Relaxed structures from a DFT study of the basal 90° Shockley partial in AlN (P63mc)

They can include metastable forms and reference structures, such as a clean host or a free molecule. Learned potentials proposed many of the starting structures, and made any amorphous part.

A clean dipole's atoms and cell (144 Al and 144 N atoms, net moment 2 μB), relaxed in r2SCAN:
288
Lattice="16.7467 -15.0316 0.0001 15.4743 15.0316 0.0001 0 0 6.2138" pbc="T T T"
N 28.205 -2.758 0.025
N 14.542 -12.718 1.527
Al 16.356 -12.117 1.527
N 16.375 -10.251 1.527
Al 19.945 -9.69 1.527
Al 14.598 -9.635 1.527
N 9.28 -7.833 1.527
N 14.596 -7.764 1.527
N 19.957 -7.787 1.527
Al 11.05 -7.205 1.527
Al 16.375 -7.157 1.527
Al 21.762 -7.206 1.527
N 11.047 -5.343 1.527
N 16.347 -5.273 1.527
N 21.741 -5.294 1.527
Al 9.25 -4.8 1.527
Al 14.544 -4.666 1.527
Al 19.925 -4.7 1.527
Al 25.367 -4.687 1.527
N 4.04 -2.869 1.527
N 9.219 -2.95 1.527
N 14.473 -2.78 1.527
N 19.858 -2.803 1.527
N 25.345 -2.761 1.527
Al 5.841 -2.257 1.527
Al 10.927 -2.211 1.527
Al 16.237 -2.179 1.527
Al 21.649 -2.219 1.527
Al 27.176 -2.196 1.527
N 6.124 -0.365 1.527
N 10.879 -0.376 1.527
N 0.932 -0.314 1.527
N 16.111 -0.285 1.527
N 21.455 -0.322 1.527
N 26.884 -0.251 1.527
Al 2.779 0.314 1.527
Al 7.998 0.258 1.527
Al 14.284 0.315 1.527
Al 19.64 0.287 1.527
Al 24.936 0.334 1.527
Al 30.074 0.502 1.527
N 8.494 2.137 1.527
N 3.071 2.224 1.527
N 14.129 2.221 1.527
N 19.501 2.181 1.527
N 24.821 2.22 1.527
Al 10.39 2.679 1.527
Al 4.923 2.81 1.527
Al 15.915 2.804 1.527
Al 21.258 2.79 1.527
Al 26.558 2.89 1.527
N 4.975 4.724 1.527
N 10.394 4.656 1.527
N 15.855 4.706 1.527
N 21.218 4.675 1.527
N 26.553 4.752 1.527
Al 8.602 5.265 1.527
Al 14.049 5.3 1.527
Al 19.422 5.276 1.527
Al 24.759 5.339 1.527
N 8.617 7.214 1.527
N 14.041 7.215 1.527
N 19.403 7.158 1.527
Al 10.423 7.813 1.527
Al 15.846 7.792 1.527
Al 21.186 7.753 1.527
N 21.2 9.618 1.527
N 15.876 9.697 1.527
N 10.429 9.752 1.527
Al 14.103 10.306 1.527
Al 19.448 10.274 1.527
N 14.212 12.217 1.527
Al 16.058 12.805 1.527
N 28.205 -2.758 3.029
Al 16.945 -14.696 3.086
N 17.157 -12.796 3.079
Al 18.979 -12.178 3.081
Al 13.699 -12.11 3.1
N 13.728 -10.251 3.084
N 19.031 -10.282 3.081
Al 11.94 -9.659 3.082
Al 17.265 -9.65 3.084
N 11.939 -7.798 3.08
N 17.266 -7.767 3.082
N 22.664 -7.803 3.081
Al 8.378 -7.266 3.081
Al 13.705 -7.159 3.081
Al 19.06 -7.181 3.08
Al 24.47 -7.209 3.085
N 8.383 -5.406 3.081
N 13.688 -5.285 3.081
N 19.03 -5.287 3.08
N 24.467 -5.269 3.092
Al 6.602 -4.813 3.077
Al 11.886 -4.701 3.083
Al 17.225 -4.676 3.08
Al 22.642 -4.705 3.085
N 6.615 -2.957 3.074
N 11.827 -2.828 3.087
N 17.151 -2.785 3.08
N 22.598 -2.796 3.088
Al 8.373 -2.369 3.086
Al 3.235 -2.232 3.082
Al 13.564 -2.173 3.081
Al 18.93 -2.203 3.08
Al 24.4 -2.187 3.091
N 8.434 -0.518 3.1
N 3.533 -0.333 3.076
N 13.45 -0.279 3.086
N 18.787 -0.307 3.082
N 24.119 -0.287 3.073
N 30.55 -0.292 3.06
Al 5.418 0.266 3.1
Al 11.596 0.283 3.062
Al 16.969 0.307 3.081
Al 22.294 0.296 3.072
N 5.775 2.188 3.091
N 11.391 2.204 3.077
N 16.827 2.205 3.082
N 22.161 2.186 3.071
N 27.421 2.29 3.09
Al 7.649 2.741 3.106
Al 13.19 2.801 3.075
Al 18.604 2.788 3.082
Al 23.893 2.858 3.061
N 7.682 4.68 3.089
N 13.14 4.716 3.078
N 18.546 4.681 3.082
N 23.885 4.726 3.065
Al 5.9 5.303 3.082
Al 11.323 5.276 3.07
Al 16.748 5.293 3.082
Al 22.087 5.289 3.077
N 11.329 7.218 3.076
N 16.731 7.191 3.082
N 22.074 7.158 3.08
Al 13.139 7.804 3.079
Al 18.527 7.774 3.08
N 13.166 9.731 3.078
N 18.552 9.662 3.078
Al 11.381 10.337 3.063
Al 16.79 10.29 3.08
N 16.882 12.19 3.08
Al 13.343 12.824 3.067
Al 27.174 0.455 3.278
N 14.54 -12.788 4.634
Al 16.327 -12.149 4.634
N 16.371 -10.267 4.634
Al 19.942 -9.688 4.634
Al 14.602 -9.631 4.634
N 9.273 -7.848 4.634
N 14.598 -7.761 4.634
N 19.955 -7.787 4.634
Al 11.044 -7.215 4.634
Al 16.376 -7.153 4.634
Al 21.759 -7.207 4.634
N 11.045 -5.353 4.634
N 16.348 -5.271 4.634
N 21.734 -5.297 4.634
Al 9.252 -4.802 4.634
Al 14.545 -4.666 4.634
Al 19.923 -4.699 4.634
Al 25.404 -4.655 4.634
N 9.23 -2.951 4.634
N 4.022 -2.893 4.634
N 14.475 -2.781 4.634
N 19.855 -2.8 4.634
N 25.458 -2.676 4.634
Al 5.826 -2.299 4.634
Al 10.934 -2.212 4.634
Al 16.237 -2.179 4.634
Al 21.642 -2.213 4.634
Al 27.402 -2.201 4.634
N 6.017 -0.471 4.634
N 28.139 -0.386 4.634
N 0.929 -0.325 4.634
N 10.82 -0.315 4.634
N 16.113 -0.284 4.634
N 21.467 -0.312 4.634
Al 2.786 0.307 4.634
Al 8.992 0.27 4.634
Al 14.289 0.322 4.634
Al 19.645 0.289 4.634
Al 29.83 0.355 4.634
Al 24.861 0.458 4.634
N 3.064 2.219 4.634
N 8.648 2.174 4.634
N 14.123 2.227 4.634
N 19.511 2.183 4.634
N 24.724 2.338 4.634
Al 4.908 2.814 4.634
Al 10.468 2.786 4.634
Al 15.911 2.806 4.634
Al 21.275 2.788 4.634
Al 26.506 2.898 4.634
N 4.969 4.726 4.634
N 10.421 4.705 4.634
N 15.852 4.708 4.634
N 21.227 4.674 4.634
N 26.546 4.76 4.634
Al 8.614 5.28 4.634
Al 14.043 5.299 4.634
Al 19.428 5.276 4.634
Al 24.745 5.316 4.634
N 8.628 7.22 4.634
N 14.037 7.215 4.634
N 19.405 7.16 4.634
Al 10.435 7.818 4.634
Al 15.843 7.794 4.634
Al 21.188 7.755 4.634
N 21.202 9.622 4.634
N 15.871 9.703 4.634
N 10.456 9.773 4.634
Al 14.094 10.31 4.634
Al 19.442 10.262 4.634
N 14.186 12.231 4.634
Al 16.052 12.798 4.634
Al 27.174 0.455 5.99
Al 16.945 -14.696 6.182
N 17.157 -12.796 6.189
Al 18.979 -12.178 6.187
Al 13.699 -12.111 6.168
N 13.728 -10.251 6.184
N 19.031 -10.282 6.187
Al 11.94 -9.659 6.186
Al 17.265 -9.65 6.184
N 11.939 -7.798 6.188
N 17.266 -7.767 6.186
N 22.664 -7.803 6.186
Al 8.378 -7.266 6.187
Al 13.705 -7.159 6.187
Al 19.06 -7.181 6.188
Al 24.47 -7.209 6.183
N 8.383 -5.407 6.187
N 13.688 -5.285 6.187
N 19.03 -5.287 6.188
N 24.467 -5.269 6.176
Al 6.602 -4.813 6.191
Al 11.886 -4.701 6.185
Al 17.225 -4.676 6.188
Al 22.642 -4.705 6.183
N 6.615 -2.957 6.194
N 11.827 -2.828 6.181
N 17.151 -2.785 6.188
N 22.598 -2.796 6.18
Al 8.373 -2.369 6.182
Al 3.235 -2.232 6.185
Al 13.564 -2.173 6.187
Al 18.93 -2.203 6.188
Al 24.4 -2.187 6.177
N 8.434 -0.518 6.167
N 3.533 -0.333 6.192
N 13.45 -0.279 6.182
N 18.787 -0.307 6.186
N 24.119 -0.287 6.195
N 30.55 -0.292 6.209
Al 5.418 0.266 6.168
Al 11.596 0.283 6.206
Al 16.969 0.307 6.187
Al 22.294 0.296 6.196
N 5.775 2.188 6.177
N 11.391 2.204 6.191
N 16.827 2.205 6.186
N 22.161 2.186 6.197
N 27.421 2.29 6.178
Al 7.649 2.741 6.162
Al 13.19 2.801 6.193
Al 18.604 2.788 6.186
Al 23.893 2.858 6.207
N 7.682 4.68 6.179
N 13.14 4.716 6.19
N 18.546 4.681 6.186
N 23.885 4.726 6.203
Al 5.9 5.303 6.186
Al 11.323 5.276 6.198
Al 16.748 5.293 6.186
Al 22.086 5.289 6.191
N 11.329 7.218 6.192
N 16.731 7.191 6.186
N 22.074 7.158 6.188
Al 13.139 7.804 6.189
Al 18.527 7.774 6.188
N 13.166 9.731 6.19
N 18.552 9.662 6.19
Al 11.381 10.337 6.205
Al 16.79 10.29 6.188
N 16.882 12.19 6.188
Al 13.343 12.824 6.201

A clean dipole's atoms and cell (144 Al and 144 N atoms, net moment 2 μB), relaxed in r2SCAN:
288
Lattice="16.7456 -15.0315 0.0001 15.4753 15.0315 0.0001 0 0 6.2138" pbc="T T T"
N 14.468 -12.794 1.544
Al 16.29 -12.176 1.547
N 16.343 -10.281 1.546
Al 19.958 -9.727 1.544
Al 14.576 -9.649 1.55
N 9.251 -7.796 1.546
N 14.578 -7.765 1.547
N 19.976 -7.802 1.546
Al 11.016 -7.157 1.546
Al 16.372 -7.179 1.546
N 10.999 -5.283 1.546
N 16.342 -5.285 1.546
Al 9.198 -4.699 1.544
Al 14.537 -4.674 1.545
Al 19.954 -4.703 1.55
Al 25.439 -4.693 1.528
N 9.139 -2.826 1.54
N 14.463 -2.783 1.545
N 25.517 -2.757 1.494
Al 5.685 -2.368 1.54
Al 10.876 -2.171 1.546
Al 16.242 -2.201 1.545
Al 27.401 -2.206 1.531
N 5.746 -0.517 1.525
N 10.762 -0.278 1.54
N 16.099 -0.305 1.547
N 21.431 -0.285 1.537
N 27.861 -0.291 1.523
Al 2.73 0.267 1.526
Al 14.281 0.309 1.546
Al 19.606 0.297 1.537
Al 29.731 0.337 1.549
N 3.088 2.189 1.535
N 8.703 2.205 1.548
N 14.14 2.207 1.546
N 19.474 2.188 1.536
Al 4.961 2.743 1.521
Al 15.916 2.79 1.546
Al 21.205 2.859 1.526
N 4.994 4.682 1.538
N 10.453 4.717 1.548
N 15.858 4.682 1.546
N 21.197 4.727 1.531
N 26.515 4.782 1.549
Al 14.06 5.294 1.546
Al 19.399 5.29 1.542
Al 24.726 5.374 1.548
N 14.044 7.192 1.547
N 19.387 7.16 1.545
Al 10.452 7.806 1.546
Al 15.839 7.775 1.548
Al 21.165 7.767 1.546
N 21.17 9.627 1.546
N 10.479 9.732 1.543
N 15.864 9.663 1.549
Al 19.389 10.22 1.549
Al 14.103 10.291 1.546
N 14.195 12.191 1.548
Al 16.022 12.801 1.545
Al 21.782 -7.207 1.551
N 21.778 -5.267 1.558
N 3.926 -2.956 1.552
N 19.91 -2.794 1.553
Al 21.712 -2.185 1.556
N 0.845 -0.331 1.551
Al 8.908 0.285 1.563
N 24.733 2.292 1.555
Al 10.502 2.802 1.551
Al 26.486 2.923 1.565
Al 8.635 5.277 1.558
N 8.642 7.219 1.551
Al 24.487 0.456 1.743
Al 16.837 -14.718 3.099
N 17.129 -12.809 3.099
Al 18.981 -12.221 3.099
Al 13.638 -12.148 3.099
N 13.682 -10.266 3.099
N 19.033 -10.307 3.099
Al 17.257 -9.69 3.099
Al 11.914 -9.629 3.099
N 11.909 -7.76 3.099
N 17.267 -7.787 3.099
N 22.684 -7.818 3.099
Al 8.356 -7.21 3.099
Al 13.687 -7.151 3.099
Al 19.071 -7.206 3.099
Al 24.488 -7.206 3.099
N 8.357 -5.346 3.099
N 13.66 -5.269 3.099
N 19.046 -5.295 3.099
N 24.512 -5.253 3.099
Al 6.561 -4.797 3.099
Al 11.856 -4.664 3.099
Al 17.235 -4.697 3.099
Al 22.714 -4.651 3.099
N 6.531 -2.947 3.099
N 11.785 -2.778 3.099
N 17.167 -2.799 3.099
N 28.243 -2.799 3.099
N 22.769 -2.673 3.099
Al 3.154 -2.256 3.099
Al 8.239 -2.208 3.099
Al 13.549 -2.178 3.099
Al 18.954 -2.211 3.099
Al 24.714 -2.199 3.099
N 3.437 -0.363 3.099
N 8.191 -0.373 3.099
N 25.452 -0.385 3.099
N 13.422 -0.284 3.099
N 18.78 -0.31 3.099
N 30.458 -0.321 3.099
Al 5.31 0.26 3.099
Al 11.596 0.316 3.099
Al 16.958 0.291 3.099
Al 27.143 0.356 3.099
Al 22.174 0.459 3.099
N 5.806 2.138 3.099
N 11.44 2.222 3.099
N 16.823 2.185 3.099
N 27.327 2.245 3.099
N 22.037 2.34 3.099
Al 7.703 2.679 3.099
Al 13.225 2.805 3.099
Al 18.588 2.789 3.099
Al 23.818 2.899 3.099
N 7.708 4.655 3.099
N 13.167 4.707 3.099
N 18.54 4.675 3.099
N 23.859 4.761 3.099
Al 5.918 5.265 3.099
Al 11.361 5.302 3.099
Al 16.74 5.275 3.099
Al 22.058 5.318 3.099
N 11.352 7.217 3.099
N 16.718 7.158 3.099
N 22.06 7.186 3.099
Al 13.156 7.797 3.099
Al 18.5 7.754 3.099
N 18.513 9.618 3.099
N 13.182 9.704 3.099
Al 11.407 10.312 3.099
Al 16.762 10.275 3.099
N 16.829 12.164 3.099
Al 13.362 12.801 3.099
Al 24.487 0.456 4.455
Al 14.576 -9.649 4.648
Al 21.782 -7.207 4.647
N 21.778 -5.267 4.64
Al 19.954 -4.703 4.648
N 3.926 -2.956 4.646
N 19.91 -2.794 4.645
Al 21.712 -2.185 4.642
N 0.845 -0.331 4.647
Al 8.908 0.285 4.635
Al 29.731 0.337 4.649
N 8.703 2.205 4.65
N 24.733 2.292 4.643
Al 10.502 2.802 4.647
Al 26.485 2.923 4.633
N 26.515 4.782 4.649
Al 8.635 5.277 4.641
N 8.642 7.219 4.647
N 15.864 9.663 4.649
Al 19.389 10.22 4.649
N 14.195 12.191 4.65
N 14.468 -12.794 4.654
Al 16.29 -12.176 4.651
N 16.343 -10.281 4.652
Al 19.958 -9.727 4.654
N 9.251 -7.796 4.652
N 14.578 -7.765 4.651
N 19.976 -7.802 4.652
Al 11.016 -7.157 4.652
Al 16.372 -7.179 4.652
N 10.999 -5.283 4.652
N 16.342 -5.285 4.653
Al 9.198 -4.699 4.654
Al 14.537 -4.674 4.653
Al 25.439 -4.693 4.67
N 9.139 -2.826 4.658
N 14.463 -2.783 4.653
N 25.517 -2.757 4.704
Al 5.685 -2.368 4.659
Al 10.876 -2.171 4.653
Al 16.242 -2.201 4.653
Al 27.401 -2.206 4.667
N 5.745 -0.517 4.673
N 10.762 -0.278 4.658
N 16.099 -0.305 4.651
N 21.432 -0.285 4.661
N 27.861 -0.291 4.675
Al 2.73 0.267 4.672
Al 14.281 0.309 4.652
Al 19.606 0.297 4.661
N 3.088 2.189 4.663
N 14.14 2.207 4.652
N 19.474 2.188 4.662
Al 4.961 2.743 4.677
Al 15.916 2.79 4.651
Al 21.205 2.859 4.672
N 4.994 4.682 4.66
N 10.453 4.717 4.65
N 15.858 4.682 4.652
N 21.197 4.727 4.667
Al 14.06 5.294 4.652
Al 19.399 5.29 4.656
Al 24.726 5.374 4.65
N 14.044 7.192 4.651
N 19.387 7.16 4.653
Al 10.452 7.806 4.652
Al 15.839 7.775 4.65
Al 21.165 7.767 4.652
N 21.17 9.627 4.652
N 10.479 9.732 4.654
Al 14.103 10.291 4.652
Al 16.022 12.801 4.653
Al 16.843 -14.721 6.206
N 17.123 -12.809 6.206
Al 18.966 -12.216 6.206
Al 13.668 -12.116 6.206
N 19.027 -10.303 6.206
N 13.687 -10.249 6.206
Al 17.253 -9.686 6.206
Al 11.91 -9.634 6.206
N 11.907 -7.763 6.206
N 17.268 -7.784 6.206
N 22.677 -7.808 6.206
Al 8.361 -7.207 6.206
Al 13.687 -7.155 6.206
Al 19.073 -7.205 6.206
Al 24.486 -7.223 6.206
N 8.359 -5.347 6.206
N 13.659 -5.272 6.206
N 19.053 -5.292 6.206
N 24.49 -5.282 6.206
Al 6.564 -4.802 6.206
Al 11.857 -4.664 6.206
Al 17.236 -4.699 6.206
Al 22.681 -4.689 6.206
N 6.542 -2.95 6.206
N 11.787 -2.779 6.206
N 17.17 -2.802 6.206
N 22.658 -2.761 6.206
N 28.272 -2.814 6.206
Al 3.137 -2.298 6.206
Al 8.246 -2.211 6.206
Al 13.549 -2.177 6.206
Al 18.961 -2.218 6.206
Al 24.488 -2.195 6.206
N 3.328 -0.47 6.206
N 8.132 -0.314 6.206
N 13.426 -0.282 6.206
N 18.767 -0.321 6.206
N 30.469 -0.314 6.206
N 24.197 -0.25 6.206
Al 6.304 0.271 6.206
Al 11.601 0.323 6.206
Al 16.952 0.288 6.206
Al 22.248 0.336 6.206
Al 27.383 0.504 6.206
N 5.961 2.176 6.206
N 11.437 2.229 6.206
N 16.813 2.182 6.206
N 22.134 2.222 6.206
N 27.329 2.316 6.206
Al 7.78 2.789 6.206
Al 13.225 2.808 6.206
Al 18.57 2.792 6.206
Al 23.87 2.891 6.206
N 7.732 4.71 6.206
N 13.166 4.71 6.206
N 18.53 4.676 6.206
N 23.866 4.754 6.206
Al 5.923 5.282 6.206
Al 11.356 5.3 6.206
Al 16.735 5.28 6.206
Al 22.071 5.34 6.206
N 11.351 7.216 6.206
N 16.716 7.163 6.206
N 22.066 7.199 6.206
Al 13.157 7.793 6.206
Al 18.5 7.757 6.206
N 18.514 9.624 6.206
N 13.19 9.698 6.206
Al 11.416 10.307 6.206
Al 16.754 10.263 6.206
N 16.808 12.14 6.206
Al 13.373 12.804 6.206
